Relaxed structures from a DFT study of these cases:
- (1,3-cyclohexadiene)(p-cymene)ruthenium adsorbed on a full inhibitor layer of (dimethylamino)trimethylsilane (bound by SiMe3(NMe2) → SiC5H14N* + ½ H2; 1.9 per nm²) on bare Ru(0001)
- the reaction Ru(cymene)(chd) → C16H21Ru* + H* (by C-H scission; Ru(cymene)(chd) = (1,3-cyclohexadiene)(p-cymene)ruthenium) at a full inhibitor layer of (dimethylamino)trimethylsilane (bound by SiMe3(NMe2) → SiC5H14N* + ½ H2; 1.9 per nm²) on bare Ru(0001)
- (1,3-cyclohexadiene)(p-cymene)ruthenium adsorbed on a full inhibitor layer of (dimethylamino)trimethylsilane (bound by SiMe3(NMe2) → SiC5H14N* + ½ H2; 1.9 per nm²), less one molecule per cell, on bare Ru(0001)
- the reaction Ru(cymene)(chd) → Ru(cymene)* + chd* (Ru(cymene)(chd) = (1,3-cyclohexadiene)(p-cymene)ruthenium) at a full inhibitor layer of (dimethylamino)trimethylsilane (bound by SiMe3(NMe2) → SiC5H14N* + ½ H2; 1.9 per nm²), less one molecule per cell, on bare Ru(0001)

They can include metastable forms and reference structures, such as a clean host or a free molecule. Learned potentials proposed many of the starting structures, and made any amorphous part.

A slab (C26H50N2Ru101Si2), relaxed in r2SCAN+rVV10 with the first 50 atoms held:
181
Lattice="13.485 0 0 -6.7425 11.6784 0 0 0 27.5" pbc="T T F"
Ru 0 1.557 6
Ru 2.697 1.557 6
Ru 5.394 1.557 6
Ru 8.091 1.557 6
Ru 10.788 1.557 6
Ru -1.349 3.893 6
Ru 1.348 3.893 6
Ru 4.045 3.893 6
Ru 6.742 3.893 6
Ru 9.439 3.893 6
Ru -2.697 6.229 6
Ru 0 6.229 6
Ru 2.697 6.229 6
Ru 5.394 6.229 6
Ru 8.091 6.229 6
Ru -4.046 8.564 6
Ru -1.349 8.564 6
Ru 1.348 8.564 6
Ru 4.045 8.564 6
Ru 6.742 8.564 6
Ru -5.394 10.9 6
Ru -2.697 10.9 6
Ru 0 10.9 6
Ru 2.697 10.9 6
Ru 5.394 10.9 6
Ru 1.348 0.779 8.126
Ru 4.045 0.779 8.126
Ru 6.742 0.779 8.126
Ru 9.439 0.779 8.126
Ru 12.136 0.779 8.126
Ru 0 3.114 8.126
Ru 2.697 3.114 8.126
Ru 5.394 3.114 8.126
Ru 8.091 3.114 8.126
Ru 10.788 3.114 8.126
Ru -1.349 5.45 8.126
Ru 1.348 5.45 8.126
Ru 4.045 5.45 8.126
Ru 6.742 5.45 8.126
Ru 9.439 5.45 8.126
Ru -2.697 7.786 8.126
Ru 0 7.786 8.126
Ru 2.697 7.786 8.126
Ru 5.394 7.786 8.126
Ru 8.091 7.786 8.126
Ru -4.046 10.121 8.126
Ru -1.349 10.121 8.126
Ru 1.348 10.121 8.126
Ru 4.045 10.121 8.126
Ru 6.742 10.121 8.126
Ru 0.007 1.565 10.246
Ru 2.696 1.563 10.238
Ru 9.436 3.89 10.24
Ru -2.698 6.206 10.235
Ru -0.005 6.229 10.245
Ru 6.728 8.547 10.247
Ru -4.067 8.566 10.225
Ru -1.324 8.569 10.224
Ru -5.39 10.907 10.249
Ru 2.693 10.898 10.247
Ru 5.384 10.892 10.238
Ru 5.395 1.566 10.259
Ru 8.089 1.556 10.256
Ru 10.778 1.555 10.254
Ru -1.342 3.892 10.259
Ru 1.347 3.883 10.256
Ru 4.047 3.893 10.256
Ru 6.747 3.9 10.253
Ru 2.698 6.229 10.252
Ru 5.398 6.231 10.268
Ru 8.1 6.235 10.259
Ru 1.34 8.57 10.27
Ru 4.048 8.552 10.256
Ru -2.69 10.893 10.25
Ru 0.004 10.892 10.257
Ru 1.304 0.745 12.333
Ru 12.125 0.741 12.284
Ru 4.016 0.791 12.291
Ru 6.726 0.793 12.309
Ru 9.445 0.8 12.29
Ru 2.711 3.117 12.297
Ru 5.385 3.136 12.312
Ru 8.091 3.133 12.306
Ru 10.759 3.124 12.293
Ru -1.33 5.466 12.284
Ru 1.344 5.462 12.293
Ru -2.698 7.806 12.257
Ru -0.001 7.756 12.291
Ru 2.699 7.763 12.298
Ru -4.042 10.148 12.274
Ru 4.062 10.08 12.275
Ru 6.745 10.106 12.305
Ru -1.338 10.183 12.335
Ru -0.01 3.126 12.396
Ru 3.911 5.371 12.369
Ru 6.818 5.392 12.369
Ru 9.461 5.463 12.398
Ru 8.176 7.83 12.365
Ru 5.395 7.855 12.376
Ru 1.393 10.121 12.388
C 0.057 0.157 14.026
H -2.856 7.875 14.004
H 12.401 0.342 14.135
C -4.048 7.694 14.114
C -1.124 11.366 14.139
H 6.345 0.572 14.227
Ru 5.306 6.068 14.256
C 9.316 6.234 14.434
H 6.891 10.808 14.453
H 4.693 0.09 14.586
H -2.065 3.88 14.591
H 8.274 6.024 14.65
N -0.158 2.986 14.722
H -0.615 7.731 14.663
N 1.466 10.172 14.67
H 8.587 0.583 14.781
H 11.38 2.124 14.822
H 1.624 8.067 14.792
H 3.157 8.935 14.767
H 3.282 11.231 14.79
H 2.929 2.164 14.884
H 7.449 3.006 15.022
H 1.533 4.225 14.966
H -0.012 5.067 15.021
C -1.583 3.04 15.109
H -4.417 9.678 15.077
C 2.137 8.959 15.154
C 2.254 11.321 15.161
Si 0.576 1.426 15.281
C 0.508 4.155 15.331
C -4.218 8.621 15.266
Si -0.241 10.177 15.271
H 4.987 2.635 15.441
H -2.262 6 15.418
H 5.062 9.462 15.385
C -0.753 8.404 15.518
C -3.327 5.869 15.647
C 2.376 1.652 15.677
H 2.833 0.665 15.805
H -1.812 8.394 15.779
H 10.022 4.82 15.924
H 7.101 1.574 15.984
C 7.055 2.658 15.984
H 3.296 4.577 15.954
C 4.175 5.205 16.015
C 5.454 4.601 16.073
H 7.559 5.028 16.079
C 6.568 5.455 16.088
C 4.021 6.61 16.112
C 6.422 6.852 16.117
H 3.021 7.015 16.124
H 7.295 7.486 16.107
C 5.619 3.11 16.201
H -1.696 3.195 16.191
C 5.15 7.457 16.175
H 2.169 8.946 16.254
H 2.275 11.349 16.26
H 0.494 4.096 16.431
H -0.203 7.997 16.373
C 5.106 8.95 16.351
C -4.06 8.175 16.522
H 2.489 2.194 16.619
H 12.213 0.682 16.825
H 7.713 3.012 16.785
C -0.222 0.965 16.925
C -3.7 6.758 16.861
H 4.253 9.268 16.949
H 6.018 9.28 16.851
C -0.252 10.773 17.063
H 6.82 0.116 17.238
H 0.313 0.102 17.333
H 8.951 6.309 17.417
H -4.203 8.859 17.357
H -1.28 10.69 17.432
C 5.132 2.679 17.592
H -2.865 6.77 17.575
H 5.11 1.592 17.674
H -0.153 1.766 17.668
H 0.358 10.112 17.688
H 4.132 3.058 17.805
H 5.805 3.067 18.362

A slab (C10H28N2Ru100Si2), relaxed in r2SCAN+rVV10 with the first 50 atoms held:
142
Lattice="13.485 0 0 -6.7425 11.6784 0 0 0 25" pbc="T T F"
Ru 0 1.557 6
Ru 2.697 1.557 6
Ru 5.394 1.557 6
Ru 8.091 1.557 6
Ru 10.788 1.557 6
Ru -1.349 3.893 6
Ru 1.348 3.893 6
Ru 4.045 3.893 6
Ru 6.742 3.893 6
Ru 9.439 3.893 6
Ru -2.697 6.229 6
Ru 0 6.229 6
Ru 2.697 6.229 6
Ru 5.394 6.229 6
Ru 8.091 6.229 6
Ru -4.046 8.564 6
Ru -1.349 8.564 6
Ru 1.348 8.564 6
Ru 4.045 8.564 6
Ru 6.742 8.564 6
Ru -5.394 10.9 6
Ru -2.697 10.9 6
Ru 0 10.9 6
Ru 2.697 10.9 6
Ru 5.394 10.9 6
Ru 1.348 0.779 8.126
Ru 4.045 0.779 8.126
Ru 6.742 0.779 8.126
Ru 9.439 0.779 8.126
Ru 12.136 0.779 8.126
Ru 0 3.114 8.126
Ru 2.697 3.114 8.126
Ru 5.394 3.114 8.126
Ru 8.091 3.114 8.126
Ru 10.788 3.114 8.126
Ru -1.349 5.45 8.126
Ru 1.348 5.45 8.126
Ru 4.045 5.45 8.126
Ru 6.742 5.45 8.126
Ru 9.439 5.45 8.126
Ru -2.697 7.786 8.126
Ru 0 7.786 8.126
Ru 2.697 7.786 8.126
Ru 5.394 7.786 8.126
Ru 8.091 7.786 8.126
Ru -4.046 10.121 8.126
Ru -1.349 10.121 8.126
Ru 1.348 10.121 8.126
Ru 4.045 10.121 8.126
Ru 6.742 10.121 8.126
Ru 2.695 1.565 10.24
Ru 5.396 1.568 10.246
Ru 8.094 1.559 10.246
Ru 6.741 3.893 10.247
Ru -0.002 6.226 10.249
Ru -1.347 8.559 10.225
Ru 4.046 8.566 10.248
Ru -2.698 10.888 10.249
Ru 0.008 10.888 10.25
Ru 5.386 10.892 10.245
Ru 0.006 1.569 10.252
Ru 10.776 1.561 10.252
Ru -1.341 3.888 10.259
Ru 1.348 3.887 10.263
Ru 4.045 3.894 10.256
Ru 9.437 3.897 10.261
Ru -2.7 6.226 10.252
Ru 2.696 6.228 10.257
Ru 5.394 6.231 10.252
Ru 8.092 6.23 10.251
Ru -4.049 8.565 10.25
Ru 1.342 8.571 10.26
Ru 6.741 8.558 10.259
Ru -5.385 10.909 10.257
Ru 2.688 10.895 10.257
Ru 12.126 0.749 12.294
Ru 1.299 0.761 12.337
Ru 4.039 0.767 12.3
Ru 6.72 0.797 12.301
Ru 9.442 0.802 12.295
Ru 2.722 3.12 12.296
Ru 8.098 3.126 12.304
Ru 10.75 3.125 12.298
Ru 5.383 3.153 12.301
Ru 4.047 5.449 12.306
Ru 6.742 5.443 12.305
Ru -1.362 5.481 12.29
Ru 1.355 5.472 12.294
Ru 9.439 5.457 12.304
Ru -2.705 7.786 12.297
Ru -0.018 7.762 12.289
Ru 2.711 7.767 12.294
Ru 5.388 7.778 12.307
Ru 8.098 7.782 12.305
Ru -4.044 10.081 12.302
Ru 4.045 10.093 12.287
Ru 6.759 10.109 12.318
Ru -1.355 10.165 12.33
Ru 0.01 3.147 12.406
Ru 1.376 10.096 12.413
C 0.051 0.24 14.041
C -1.177 11.501 14.031
H 12.397 0.452 14.158
H 6.336 0.678 14.177
H 4.648 0.269 14.471
H 6.877 10.895 14.477
N 0 3.127 14.725
N 1.332 10.108 14.73
H 11.421 2.608 14.832
H -1.725 4.347 14.811
H -1.013 7.902 14.812
H 3.203 11.073 14.844
H 8.561 0.501 14.869
H 3.047 2.037 14.935
H 0.47 5.177 14.888
H 1.344 7.99 14.926
H 1.877 4.105 14.955
H 2.939 8.756 14.96
C -1.381 3.382 15.199
C 2.186 11.212 15.226
Si 0.613 1.507 15.295
C 0.841 4.218 15.272
C 1.898 8.857 15.287
Si -0.403 10.313 15.256
C -1.21 8.663 15.573
H -2.296 8.806 15.584
C 2.428 1.576 15.708
H 2.771 0.543 15.83
H -1.426 3.41 16.295
H 2.22 11.222 16.323
H 0.791 4.244 16.37
H 1.88 8.874 16.387
H -0.907 8.278 16.552
H 2.59 2.098 16.655
H 12.166 0.949 16.806
H 6.709 0.529 16.871
C -0.244 1.105 16.919
C -0.403 11.182 16.923
H 0.183 0.176 17.308
H -1.436 11.224 17.282
H -0.09 1.876 17.679
H 0.177 10.644 17.678
